Relaxed structures from a DFT study of the Al-rich antiphase boundary on (1 0 0) with displacement vector 1/2[1 -1 1] in CsCl-type RuAl

They can include metastable forms and reference structures, such as a clean host or a free molecule. Learned potentials proposed many of the starting structures, and made any amorphous part.

The faulted cell (Al16Ru14), relaxed in r2SCAN:
{"group": "P2_1/c", "cell": {"a": 2.983, "b": 2.983, "c": 44.653, "beta": 93.83}, "sites": [["Al", "4e", 0.0334, 0.0001, 0.0335], ["Al", "4e", 0.1005, 0, 0.1006], ["Al", "4e", 0.1673, 0, 0.1674], ["Al", "4e", 0.2312, 0, 0.2312], ["Ru", "2d", 0.5, 0, 0.5], ["Ru", "4e", 0.2981, 0, 0.298], ["Ru", "4e", 0.366, 0, 0.366], ["Ru", "4e", 0.4332, 0, 0.4332]]}
